Relaxed structures: Pna21 BiInO3(110) on Fd-3m Si(100)

1 cell of BiInO3(110) on 5 of Si(100), with [1-10] along [01-3]; the film is strained by +4.7% and +3.2% in the plane and −2.9% along its normal. The learned potential PET-MAD placed the film on the substrate, for up to three pairs of terminations. DFT then relaxed up to 6 Å on each side of the interface, with the rest of the substrate held and the rest of the film rigid, and the same atoms of each slab alone.

The interface (20 Bi, 10 H, 20 In, 60 O and 85 Si atoms), relaxed in r2SCAN+rVV10:
195
Lattice="3.8403 7.6806 0 -7.6806 3.8403 0 0 0 57.6" pbc="T T F"
H -1.917 1.659 6.509
H -5.758 5.5 6.509
H -1.917 5.5 6.509
H 1.923 5.5 6.509
H -1.917 9.34 6.509
H -5.766 3.691 7.659
H -1.926 3.691 7.659
H -5.766 7.531 7.659
H -1.926 7.531 7.659
H 1.915 7.531 7.659
Si -1.92 2.223 7.883
Si -5.761 6.063 7.883
Si -1.92 6.063 7.883
Si 1.92 6.063 7.883
Si -1.92 9.904 7.883
Si -0.001 1.895 9.174
Si -3.842 5.736 9.174
Si -0.001 5.736 9.174
Si -3.842 9.576 9.174
Si -0.001 9.576 9.174
Si -3.84 3.818 10.531
Si 0 3.818 10.531
Si -3.84 7.658 10.531
Si 0 7.658 10.531
Si -3.84 11.498 10.531
Si -5.761 3.842 11.886
Si -1.921 3.842 11.886
Si 1.92 3.842 11.886
Si -1.921 7.683 11.886
Si 1.92 7.683 11.886
Si -1.92 1.92 13.241
Si -5.76 5.76 13.241
Si -1.92 5.76 13.241
Si 1.92 5.76 13.241
Si -1.92 9.601 13.241
Si -3.84 1.92 14.599
Si 0 1.92 14.599
Si -3.84 5.76 14.599
Si 0 5.76 14.599
Si -3.84 9.601 14.599
Si 0 0 15.957
Si -3.84 3.84 15.957
Si 0 3.84 15.957
Si -3.84 7.681 15.957
Si 0 7.681 15.957
Si -5.76 3.84 17.314
Si -1.92 3.84 17.314
Si 1.92 3.84 17.314
Si -1.92 7.681 17.314
Si 1.92 7.681 17.314
Si -1.92 1.92 18.672
Si -5.76 5.76 18.672
Si -1.92 5.76 18.672
Si 1.92 5.76 18.672
Si -1.92 9.601 18.672
Si -3.84 1.92 20.03
Si 0 1.92 20.03
Si -3.84 5.76 20.03
Si 0 5.76 20.03
Si -3.84 9.601 20.03
Si 0 0 21.388
Si -3.84 3.84 21.388
Si 0 3.84 21.388
Si -3.84 7.681 21.388
Si 0 7.681 21.388
Si -5.76 3.84 22.745
Si -1.92 3.84 22.745
Si 1.92 3.84 22.745
Si -1.92 7.681 22.745
Si 1.92 7.681 22.745
Si -1.92 1.92 24.103
Si -5.76 5.76 24.103
Si -1.92 5.76 24.103
Si 1.92 5.76 24.103
Si -1.92 9.601 24.103
Si -0.013 5.71 25.402
Si 0.002 1.82 25.471
Si -3.845 1.977 25.465
Si -3.84 5.814 25.485
Si -3.822 9.61 25.499
Si -0.048 3.77 26.719
Si -0.013 7.653 26.68
Si -3.887 3.918 26.876
Si -3.798 7.721 26.897
Si -3.789 11.466 26.962
Si 1.829 3.886 28.066
Si 1.824 7.585 28.128
Si -1.885 3.931 28.169
Si -1.776 7.677 28.207
Si -5.701 3.786 28.421
Si -2.788 1.928 28.968
Si 1.326 5.706 29.514
Si -5.756 5.91 29.516
Si -1.273 5.737 29.563
Si -1.226 9.482 29.716
O 0.825 2.37 30.669
O 2.344 5.596 30.754
Bi -3.552 6.93 30.773
Bi -1.726 1.581 31.552
O 1.026 7.615 32.413
O -0.103 0.535 32.488
O -4.392 5.812 32.508
O -3.433 2.5 32.663
In 2.686 6.262 32.73
In -1.012 8.318 32.678
In 1.059 2.492 32.763
O -0.967 3.2 32.824
In -2.716 4.545 32.89
O -1.584 6.267 33.33
O -2.933 9.19 33.296
O 1.96 4.388 33.396
Bi -6.298 3.243 34.561
Bi -4.258 7.262 34.607
O -6.095 5.925 34.81
O 3.091 6.98 34.813
O -0.441 8.64 34.786
Bi -2.416 2.045 34.894
O -3.305 3.999 34.865
Bi -0.246 5.748 35.117
O -0.776 3.856 36.149
O -1.93 6.491 36.251
O -5.204 8.161 36.426
O -2.548 9.942 36.554
In 0.916 2.677 36.783
In -2.913 4.611 36.82
In 2.833 6.498 36.816
In -0.983 8.467 36.785
O 0.717 6.868 37.049
O -3.293 2.38 37.178
O -0.019 0.802 37.443
O -4.855 5.327 37.444
Bi -6.059 3.678 38.494
Bi -4.204 7.469 38.532
O 1.294 3.486 38.769
O -2.033 4.777 38.757
O -1.299 7.899 38.807
O -4.34 9.791 38.82
Bi -0.095 6.072 39.046
Bi -2.02 2.155 39.082
O -3.785 2.88 40.128
O 1.216 7.87 40.126
O -7.008 4.555 40.4
O -4.351 6.336 40.529
In 1.03 2.892 40.79
In -2.786 4.861 40.76
In 2.954 6.752 40.758
In -0.876 8.685 40.795
O -1.086 3.262 41.024
O -1.256 6.455 41.153
O 2.018 4.876 41.418
O -2.818 9.401 41.419
Bi -6.007 3.862 42.507
Bi -4.022 7.752 42.469
O 3.331 7.56 42.744
O 0.004 8.851 42.732
O -3.103 4.292 42.782
O -6.143 6.185 42.795
Bi -1.898 2.465 43.021
Bi 0.017 6.229 43.057
O -0.587 4.264 44.101
O -1.748 6.954 44.103
O -4.971 8.629 44.375
O -2.314 10.41 44.503
In 1.15 3.145 44.732
In -0.749 8.935 44.734
In -2.679 5.079 44.769
In 3.067 6.966 44.765
O 0.951 7.336 44.998
O -3.06 2.848 45.128
O 0.206 1.266 45.327
O -4.624 5.831 45.404
Bi -5.896 4.152 46.484
Bi -4.039 7.916 46.463
O 1.478 3.984 46.671
O -1.852 5.274 46.732
O -4.064 10.234 46.703
O -1 8.48 46.76
Bi -1.827 2.531 47.047
Bi 0.097 6.665 46.99
O -3.58 3.309 47.99
O 1.473 8.21 48.044
O -7.053 5.056 48.242
In 1.177 3.295 48.648
O -4.361 6.662 48.572
In -2.679 5.269 48.665
In 3.225 7.109 48.65
In -0.681 9.255 48.908
O -0.866 3.618 49.12
O -1.717 7.31 49.132
O 2.329 5.175 49.273
O -2.729 9.879 49.375
Bi -3.526 8.047 50.139
O -3.349 1.814 50.583
O -2.93 4.904 50.66
Bi -1.926 3.183 51.038

The strained slab of Pna21 BiInO3(110) alone (20 Bi, 20 In and 60 O atoms), relaxed in r2SCAN+rVV10:
100
Lattice="3.8403 7.6806 0 -7.6806 3.8403 0 0 0 33.6" pbc="T T F"
Bi -4.795 7.053 6.541
O 0.9 3.005 6.914
O -4.534 9.006 7.009
Bi -1.983 1.563 7.44
O 0.889 7.508 8.216
O -3.842 2.442 8.304
O -0.291 0.576 8.449
O -4.52 5.91 8.43
In 2.63 6.25 8.681
In 0.748 2.53 8.897
In -3.032 4.479 8.935
In -1.013 8.222 8.933
O -1.368 3.055 9.015
O -1.688 6.157 9.333
O -2.904 9.036 9.524
O 1.778 4.468 9.562
Bi -6.349 3.247 10.594
Bi -4.325 7.298 10.555
O -6.269 5.859 10.835
O 3.056 6.966 10.823
O -3.396 3.828 10.91
O -0.217 8.416 10.876
Bi -2.202 2.026 11.111
Bi -0.295 5.748 11.097
O -0.853 3.766 12.168
O -1.98 6.466 12.263
O -5.217 8.135 12.454
O -2.561 9.916 12.583
In 0.904 2.651 12.812
In -2.925 4.585 12.849
In 2.82 6.472 12.844
In -0.996 8.441 12.814
O 0.704 6.842 13.078
O -3.306 2.354 13.207
O -0.032 0.776 13.472
O -4.868 5.3 13.473
Bi -6.072 3.652 14.523
Bi -4.217 7.442 14.561
O 1.281 3.459 14.798
O -2.046 4.751 14.786
O -1.312 7.872 14.836
O -4.353 9.765 14.849
Bi -2.033 2.129 15.111
Bi -0.108 6.045 15.075
O -3.798 2.853 16.157
O 1.203 7.844 16.155
O -7.021 4.529 16.429
O -4.364 6.31 16.558
In 1.017 2.865 16.819
In -2.799 4.834 16.789
In 2.941 6.725 16.786
In -0.888 8.659 16.823
O -1.099 3.235 17.053
O -1.269 6.428 17.182
O 2.005 4.85 17.447
O -2.831 9.374 17.448
Bi -6.02 3.836 18.535
Bi -4.034 7.726 18.498
O -3.115 4.266 18.81
O -6.156 6.159 18.823
O 3.318 7.534 18.773
O -0.009 8.825 18.761
Bi -1.911 2.439 19.049
Bi 0.004 6.203 19.086
O -0.6 4.238 20.13
O -1.761 6.928 20.132
O -4.983 8.603 20.404
O -2.327 10.384 20.532
In 1.137 3.119 20.761
In -2.692 5.053 20.798
In 3.054 6.94 20.794
In -0.762 8.909 20.763
O 0.938 7.31 21.027
O -3.072 2.822 21.157
O 0.193 1.24 21.356
O -4.637 5.805 21.433
Bi -5.909 4.125 22.512
Bi -4.052 7.889 22.492
O 1.465 3.957 22.7
O -4.077 10.208 22.731
O -1.865 5.248 22.761
O -1.013 8.454 22.788
Bi 0.084 6.639 23.019
Bi -1.84 2.505 23.076
O -3.593 3.282 24.019
O 1.46 8.184 24.073
O -7.066 5.029 24.271
O -4.374 6.636 24.601
In 1.164 3.268 24.677
In -2.692 5.243 24.694
In 3.212 7.082 24.679
In -0.694 9.229 24.937
O -0.879 3.592 25.149
O -1.73 7.284 25.161
O 2.316 5.148 25.302
O -2.742 9.853 25.404
Bi -3.539 8.02 26.167
O -3.361 1.788 26.612
O -2.942 4.878 26.689
Bi -1.939 3.156 27.066

The interface (20 Bi, 10 H, 20 In, 60 O and 85 Si atoms), relaxed in r2SCAN+rVV10:
195
Lattice="3.8403 7.6806 0 -7.6806 3.8403 0 0 0 57.6" pbc="T T F"
H -1.917 1.659 6.636
H -5.758 5.5 6.636
H -1.917 5.5 6.636
H 1.923 5.5 6.636
H -1.917 9.34 6.636
H -5.766 3.691 7.786
H -1.926 3.691 7.786
H -5.766 7.531 7.786
H -1.926 7.531 7.786
H 1.915 7.531 7.786
Si -1.92 2.223 8.01
Si -5.761 6.063 8.01
Si -1.92 6.063 8.01
Si 1.92 6.063 8.01
Si -1.92 9.904 8.01
Si -0.001 1.895 9.301
Si -3.842 5.736 9.301
Si -0.001 5.736 9.301
Si -3.842 9.576 9.301
Si -0.001 9.576 9.301
Si -3.84 3.818 10.657
Si 0 3.818 10.657
Si -3.84 7.658 10.657
Si 0 7.658 10.657
Si -3.84 11.498 10.657
Si -5.761 3.842 12.013
Si -1.921 3.842 12.013
Si 1.92 3.842 12.013
Si -1.921 7.683 12.013
Si 1.92 7.683 12.013
Si -1.92 1.92 13.368
Si -5.76 5.76 13.368
Si -1.92 5.76 13.368
Si 1.92 5.76 13.368
Si -1.92 9.601 13.368
Si -3.84 1.92 14.726
Si 0 1.92 14.726
Si -3.84 5.76 14.726
Si 0 5.76 14.726
Si -3.84 9.601 14.726
Si 0 0 16.083
Si -3.84 3.84 16.083
Si 0 3.84 16.083
Si -3.84 7.681 16.083
Si 0 7.681 16.083
Si -5.76 3.84 17.441
Si -1.92 3.84 17.441
Si 1.92 3.84 17.441
Si -1.92 7.681 17.441
Si 1.92 7.681 17.441
Si -1.92 1.92 18.799
Si -5.76 5.76 18.799
Si -1.92 5.76 18.799
Si 1.92 5.76 18.799
Si -1.92 9.601 18.799
Si -3.84 1.92 20.157
Si 0 1.92 20.157
Si -3.84 5.76 20.157
Si 0 5.76 20.157
Si -3.84 9.601 20.157
Si 0 0 21.514
Si -3.84 3.84 21.514
Si 0 3.84 21.514
Si -3.84 7.681 21.514
Si 0 7.681 21.514
Si -5.76 3.84 22.872
Si -1.92 3.84 22.872
Si 1.92 3.84 22.872
Si -1.92 7.681 22.872
Si 1.92 7.681 22.872
Si -1.92 1.92 24.23
Si -5.76 5.76 24.23
Si -1.92 5.76 24.23
Si 1.92 5.76 24.23
Si -1.92 9.601 24.23
Si -0.013 1.935 25.637
Si 0 5.647 25.586
Si -3.833 5.822 25.564
Si 0.001 9.549 25.559
Si -3.837 9.684 25.591
Si -3.796 3.85 26.816
Si -0.021 7.565 26.861
Si -3.9 7.774 26.918
Si -0.016 0.045 27.039
Si 0.01 3.8 27.099
Si -5.627 3.981 28.222
Si -1.93 7.732 28.209
Si 1.802 7.638 28.316
Si -2.004 3.791 28.393
Si -5.692 7.648 28.453
Si -2.89 5.805 29.158
Si -1.334 9.677 29.346
Si -2.663 1.836 29.606
Si -5.135 5.751 29.781
Si 1.809 5.751 29.796
O 0.701 5.718 30.961
Bi -3.43 10.338 30.962
O -2.134 1.417 31.062
Bi -0.791 7.989 31.854
O -2.904 8.789 32.388
O -1.85 6.191 32.715
O -4.129 2.136 32.945
In 0.164 5.208 33.025
In -1.75 1.517 33.128
O -0.481 3.181 33.128
In -3.812 7.134 33.218
In -5.648 3.529 33.311
O 0.685 7.357 33.387
O -0.051 0.242 33.677
O 2.027 4.266 33.683
O -4.869 5.394 33.795
Bi 0.981 2.739 34.81
Bi -2.668 4.788 35.016
O -2.344 1.879 35.175
O -0.443 4.978 35.19
O -2.936 6.936 35.18
O -1.927 10.315 35.199
Bi -0.256 8.323 35.383
Bi -4.226 10.341 35.431
O 1.288 7.12 36.525
O 0.224 0.505 36.606
O -5.751 7.586 36.78
O -3.97 4.93 36.908
In -5.445 3.364 37.139
In 0.286 5.305 37.137
In -1.62 1.454 37.174
In -3.574 7.229 37.17
O -3.203 9.345 37.403
O -0.011 9.515 37.532
O -0.905 3.397 37.798
O -1.589 6.241 37.797
Bi -2.554 4.6 38.848
Bi 1.237 2.745 38.886
O 1.094 4.928 39.123
O 2.386 8.255 39.111
O -6.013 3.681 39.161
O -4.121 6.722 39.174
Bi -0.236 8.242 39.436
Bi -4 10.157 39.4
O -3.352 2.326 40.482
O -2.201 8.846 40.48
O -1.677 5.549 40.754
O 0.105 2.893 40.883
In -1.371 1.327 41.114
In -5.226 3.257 41.149
In 0.501 5.192 41.144
In -3.32 7.109 41.112
O 0.871 7.308 41.378
O -3.617 11.318 41.507
O -4.511 5.2 41.773
O -5.195 8.044 41.772
Bi -6.16 6.403 42.823
Bi -2.369 4.548 42.86
O -1.939 1.644 43.136
O -0.047 4.684 43.149
O -2.512 6.731 43.098
O -1.22 10.058 43.086
Bi 0.074 8.12 43.375
Bi -3.842 10.045 43.411
O -6.958 4.129 44.457
O 1.873 6.809 44.455
O -5.283 7.352 44.729
O -3.502 4.696 44.857
In -1.152 1.22 45.123
In -4.977 3.13 45.089
In 0.754 5.072 45.086
In -3.106 6.995 45.119
O -2.736 9.111 45.352
O 0.457 9.281 45.482
O -0.508 3.206 45.666
O -1.149 5.991 45.78
Bi -2.126 4.32 46.696
Bi -6.049 6.314 46.797
O -0.818 0.558 47.091
O -5.546 3.5 47.054
O 1.462 4.657 47.092
O -3.755 6.39 47.071
Bi -3.558 10.079 47.429
Bi 0.08 8.108 47.53
O -3.138 2.226 48.508
O -1.873 8.561 48.529
O 0.745 2.551 48.876
O -1.295 5.326 49.033
In -2.996 6.801 48.973
In -4.856 3.28 49.064
In 1.164 5.169 49.104
O 1.405 7.199 49.141
In -0.936 1.052 49.178
O -6.925 3.468 49.388
O -4.701 7.819 49.769
O -4.114 5.084 49.868
Bi -5.897 6.355 50.715
O -1.222 2.24 50.826
Bi -1.502 4.255 50.946
O 0.593 4.469 50.989

The strained slab of Pna21 BiInO3(110) alone (20 Bi, 20 In and 60 O atoms), relaxed in r2SCAN+rVV10:
100
Lattice="3.8403 7.6806 0 -7.6806 3.8403 0 0 0 33.6" pbc="T T F"
O 1.837 8.66 6.938
Bi 2.917 6.863 6.979
O 1.134 5.878 7.104
Bi -0.469 8.429 7.233
O -2.537 9.073 8.088
O -3.849 2.592 8.15
O -2.125 5.872 8.548
In -1.798 1.827 8.833
O -0.331 3.262 8.83
In 0.042 5.372 8.762
In -3.552 7.398 8.871
O 3.655 7.654 8.88
In -5.675 3.343 8.959
O 0.219 7.636 9.06
O -4.948 5.315 9.372
O -5.43 8.16 9.427
Bi 1.218 2.73 10.401
Bi -2.675 4.872 10.509
O -2.381 1.782 10.844
O -0.459 5.221 10.844
O -2.947 7.011 10.873
O -1.683 10.176 10.858
Bi -0.396 8.306 11.135
Bi -4.347 10.225 11.255
O -7.425 4.329 12.147
O 1.496 7.014 12.279
O -5.756 7.597 12.45
O -3.975 4.941 12.578
In -1.626 1.465 12.844
In -5.451 3.375 12.809
In 0.28 5.317 12.807
In -3.579 7.24 12.84
O -3.209 9.357 13.073
O -0.016 9.526 13.203
O -0.911 3.408 13.469
O -1.595 6.252 13.467
Bi -2.559 4.611 14.518
Bi 1.231 2.756 14.556
O -6.019 3.692 14.831
O 1.089 4.939 14.793
O -4.127 6.733 14.844
O 2.38 8.266 14.781
Bi -0.242 8.253 15.107
Bi -4.006 10.168 15.07
O -3.358 2.337 16.152
O -2.207 8.857 16.15
O -1.682 5.56 16.424
O 0.099 2.904 16.553
In -1.376 1.338 16.784
In -5.232 3.268 16.819
In 0.495 5.203 16.814
In -3.326 7.12 16.782
O 0.865 7.319 17.048
O -3.623 11.33 17.177
O -4.517 5.211 17.443
O -5.201 8.056 17.442
Bi -2.375 4.56 18.531
Bi -6.166 6.414 18.493
O -1.945 1.655 18.806
O -0.052 4.696 18.819
O -2.518 6.742 18.768
O -1.226 10.069 18.756
Bi 0.068 8.131 19.045
Bi -3.848 10.056 19.081
O -6.964 4.141 20.127
O 1.867 6.82 20.125
O -5.289 7.363 20.399
O -3.507 4.707 20.527
In -1.158 1.231 20.794
In -4.983 3.142 20.759
In 0.748 5.083 20.756
In -3.112 7.006 20.789
O -2.741 9.123 21.023
O 0.451 9.293 21.152
O -0.513 3.218 21.336
O -1.154 6.002 21.45
Bi -2.131 4.331 22.366
Bi -6.054 6.326 22.467
O -5.552 3.511 22.724
O -3.761 6.402 22.741
O -0.824 0.57 22.761
O 1.456 4.668 22.763
Bi -3.564 10.09 23.099
Bi 0.074 8.12 23.2
O -3.143 2.237 24.178
O -1.879 8.572 24.199
O 0.739 2.562 24.546
In -3.002 6.812 24.643
In -4.861 3.291 24.735
O -1.3 5.337 24.703
In -0.942 1.064 24.848
In 1.158 5.18 24.774
O 1.399 7.211 24.811
O -6.931 3.479 25.059
O -4.707 7.83 25.44
O -4.12 5.095 25.538
Bi -5.903 6.366 26.385
O -1.227 2.251 26.496
Bi -1.508 4.266 26.616
O 0.587 4.48 26.659

The interface (20 Bi, 10 H, 20 In, 60 O and 85 Si atoms), relaxed in r2SCAN+rVV10:
195
Lattice="3.8403 7.6806 0 -7.6806 3.8403 0 0 0 57.6" pbc="T T F"
H -1.917 1.659 6.844
H -5.758 5.5 6.844
H -1.917 5.5 6.844
H 1.923 5.5 6.844
H -1.917 9.34 6.844
H -5.766 3.691 7.994
H -1.926 3.691 7.994
H -5.766 7.531 7.994
H -1.926 7.531 7.994
H 1.915 7.531 7.994
Si -1.92 2.223 8.218
Si -5.761 6.063 8.218
Si -1.92 6.063 8.218
Si 1.92 6.063 8.218
Si -1.92 9.904 8.218
Si -0.001 1.895 9.509
Si -3.842 5.736 9.509
Si -0.001 5.736 9.509
Si -3.842 9.576 9.509
Si -0.001 9.576 9.509
Si -3.84 3.818 10.865
Si 0 3.818 10.865
Si -3.84 7.658 10.865
Si 0 7.658 10.865
Si -3.84 11.498 10.865
Si -5.761 3.842 12.221
Si -1.921 3.842 12.221
Si 1.92 3.842 12.221
Si -1.921 7.683 12.221
Si 1.92 7.683 12.221
Si -1.92 1.92 13.576
Si -5.76 5.76 13.576
Si -1.92 5.76 13.576
Si 1.92 5.76 13.576
Si -1.92 9.601 13.576
Si -3.84 1.92 14.934
Si 0 1.92 14.934
Si -3.84 5.76 14.934
Si 0 5.76 14.934
Si -3.84 9.601 14.934
Si 0 0 16.291
Si -3.84 3.84 16.291
Si 0 3.84 16.291
Si -3.84 7.681 16.291
Si 0 7.681 16.291
Si -5.76 3.84 17.649
Si -1.92 3.84 17.649
Si 1.92 3.84 17.649
Si -1.92 7.681 17.649
Si 1.92 7.681 17.649
Si -1.92 1.92 19.007
Si -5.76 5.76 19.007
Si -1.92 5.76 19.007
Si 1.92 5.76 19.007
Si -1.92 9.601 19.007
Si -3.84 1.92 20.365
Si 0 1.92 20.365
Si -3.84 5.76 20.365
Si 0 5.76 20.365
Si -3.84 9.601 20.365
Si 0 0 21.723
Si -3.84 3.84 21.723
Si 0 3.84 21.723
Si -3.84 7.681 21.723
Si 0 7.681 21.723
Si -5.76 3.84 23.08
Si -1.92 3.84 23.08
Si 1.92 3.84 23.08
Si -1.92 7.681 23.08
Si 1.92 7.681 23.08
Si -1.92 1.92 24.438
Si -5.76 5.76 24.438
Si -1.92 5.76 24.438
Si 1.92 5.76 24.438
Si -1.92 9.601 24.438
Si 0.004 1.833 25.774
Si -3.842 1.935 25.77
Si -0.022 5.726 25.798
Si -3.831 5.823 25.8
Si -3.832 9.614 25.853
Si -0.03 3.723 27.09
Si -3.775 3.885 27.096
Si -0.022 7.69 27.092
Si -3.776 7.704 27.257
Si 3.801 7.688 27.268
Si -5.673 3.808 28.495
Si -1.91 3.753 28.53
Si 1.831 4.078 28.458
Si -1.812 7.685 28.635
Si 1.785 7.654 28.559
Si -5.245 5.935 29.418
Si -1 5.668 29.66
Si -2.687 1.828 29.916
Si -1.347 9.65 29.912
Si 1.401 5.817 29.972
O -4.118 6.113 30.568
O -1.457 5.248 31.202
Bi 0.239 1.914 31.603
Bi -3.43 4.333 31.698
In -2.473 10.401 32.317
O 1.276 3.718 32.388
O -5.606 4.803 32.394
O 3.28 7.715 32.456
In 1.234 8.801 32.733
In -0.216 5.132 32.896
In -4.54 7.046 33.036
O -1.164 2.842 33.056
O -0.062 7.172 33.055
O -2.985 5.609 33.316
O -3.305 8.713 33.387
O -0.626 9.838 33.439
Bi -1.423 8.168 34.556
Bi 2.73 6.474 34.66
O -6.941 3.522 34.92
O -0.073 4.767 34.94
O 1.666 8.407 34.916
O -5.137 6.449 34.958
Bi -0.098 2.616 35.219
Bi -3.829 4.569 35.272
O -1.914 3.248 36.342
O -2.704 6.09 36.298
O -1.118 9.408 36.537
O -4.312 9.239 36.666
In -0.822 5.193 36.932
In -4.679 7.119 36.897
In 1.116 9.029 36.895
In -2.71 10.935 36.927
O -5.079 4.821 37.161
O 0.822 3.636 37.29
O 0.304 6.931 37.556
O 2.99 8.09 37.555
Bi 2.255 6.334 38.606
Bi -1.503 8.253 38.644
O -3.512 1.768 38.881
O -1.625 4.798 38.869
O -4.084 6.855 38.919
O -2.787 10.193 38.932
Bi -0.062 2.692 39.194
Bi -3.952 4.67 39.158
O 0.915 4.331 40.24
O -6.08 5.323 40.238
O 2.489 7.605 40.512
O -0.705 7.436 40.641
In -1.072 5.316 40.872
In -4.896 7.23 40.907
In 0.896 9.132 40.902
In -2.958 11.066 40.869
O -1.473 3.017 41.136
O -3.252 5.674 41.265
O -3.771 8.968 41.531
O -1.085 10.127 41.53
Bi 2.104 6.45 42.618
Bi -1.819 8.371 42.581
O -5.699 6.835 42.844
O -7.586 3.805 42.855
O -0.478 5.051 42.893
O 0.819 8.39 42.907
Bi -0.346 2.867 43.132
Bi -4.136 4.729 43.169
O -2.474 3.519 44.212
O -3.159 6.368 44.215
O -1.586 9.642 44.487
O -4.779 9.473 44.615
In -5.147 7.353 44.846
In 0.648 9.263 44.844
In -1.289 5.427 44.881
In -3.178 11.169 44.877
O -5.547 5.054 45.11
O 0.354 3.87 45.239
O -0.169 7.17 45.516
O 2.507 8.303 45.5
Bi 1.755 6.566 46.529
Bi -1.929 8.573 46.656
O -1.99 4.942 46.783
O -4.436 7.052 46.776
O -0.047 9.619 46.89
O -3.168 10.482 46.902
Bi -4.396 4.873 47.096
Bi -0.407 2.947 47.235
O -6.392 5.538 48.198
O 0.652 4.512 48.298
O 1.977 7.806 48.485
In -1.713 5.409 48.807
In -5.15 7.393 48.766
O -1.271 7.434 48.807
In -3.233 1.932 48.927
In -7.124 3.63 48.882
O -1.766 3.357 49.07
O -3.766 5.806 49.128
O -3.997 8.987 49.436
O -1.466 10.223 49.361
Bi -2.058 8.555 50.448
Bi 1.703 6.944 50.459
O 3.555 7.733 50.747
O 0.395 8.596 50.727

The strained slab of Pna21 BiInO3(110) alone (20 Bi, 20 In and 60 O atoms), relaxed in r2SCAN+rVV10:
100
Lattice="3.8403 7.6806 0 -7.6806 3.8403 0 0 0 33.6" pbc="T T F"
O -3.825 6.56 6.946
O -1.251 4.558 6.96
Bi 0.211 2.579 7.241
Bi -3.355 4.602 7.242
O 1.178 4.062 8.32
O -5.981 5.133 8.273
O 2.873 7.226 8.548
O -0.29 7.359 8.603
In -0.572 5.332 8.77
In -4.547 7.066 8.813
O -1.158 2.515 8.873
In 1.333 8.618 8.867
In -2.725 10.925 8.926
O -2.844 5.331 9.212
O -0.854 9.992 9.372
O -3.496 8.808 9.513
Bi -1.398 8.216 10.455
Bi 2.519 6.131 10.586
O -0.17 4.808 10.8
O -5.306 6.697 10.791
O 1.034 8.183 10.89
O -3.431 11.286 10.91
Bi 0.142 2.683 11.043
Bi -3.685 4.407 11.18
O -2.059 3.259 12.188
O -2.761 6.061 12.191
O -1.165 9.368 12.449
O -4.359 9.199 12.578
In -0.869 5.153 12.844
In -4.726 7.08 12.809
In 1.069 8.989 12.806
In -2.757 10.896 12.839
O -5.126 4.781 13.073
O 0.775 3.597 13.202
O 0.257 6.891 13.468
O 2.943 8.051 13.467
Bi 2.208 6.294 14.518
Bi -1.55 8.214 14.555
O -1.672 4.758 14.781
O -4.132 6.815 14.831
O 0.282 9.409 14.793
O -2.834 10.153 14.844
Bi -0.109 2.653 15.106
Bi -3.999 4.631 15.069
O -6.127 5.283 16.15
O 0.868 4.291 16.152
O 2.441 7.565 16.424
O -0.752 7.396 16.552
In -1.12 5.277 16.783
In -4.943 7.19 16.818
In 0.849 9.092 16.814
In -3.005 11.026 16.781
O -1.52 2.978 17.047
O -3.3 5.634 17.177
O -3.818 8.928 17.443
O -1.132 10.088 17.441
Bi 2.056 6.411 18.53
Bi -1.866 8.331 18.492
O -0.525 5.012 18.805
O -5.746 6.795 18.756
O 0.772 8.35 18.818
O -3.793 11.446 18.767
Bi -0.393 2.828 19.044
Bi -4.183 4.69 19.081
O -2.521 3.48 20.124
O -3.206 6.328 20.127
O -1.633 9.602 20.398
O -4.827 9.433 20.527
In -1.336 5.387 20.793
In -5.194 7.314 20.758
In 0.601 9.223 20.756
In -3.225 11.13 20.788
O -5.594 5.015 21.022
O 0.307 3.831 21.151
O -0.216 7.131 21.428
O 2.46 8.263 21.412
Bi 1.708 6.526 22.441
Bi -1.976 8.534 22.567
O -2.037 4.902 22.695
O -4.483 7.012 22.688
O -0.094 9.579 22.802
O -3.215 10.443 22.814
Bi -4.443 4.834 23.008
Bi -0.454 2.908 23.146
O -6.439 5.499 24.11
O 0.605 4.472 24.21
O 1.93 7.766 24.397
In -1.76 5.369 24.719
In -5.197 7.354 24.677
O -1.318 7.395 24.719
In -3.28 1.892 24.839
In -7.171 3.59 24.794
O -1.813 3.317 24.982
O -3.813 5.766 25.04
O -4.044 8.948 25.348
O -1.513 10.183 25.272
Bi 1.655 6.905 26.371
Bi -2.105 8.515 26.36
O 0.348 8.556 26.639
O 3.508 7.693 26.659
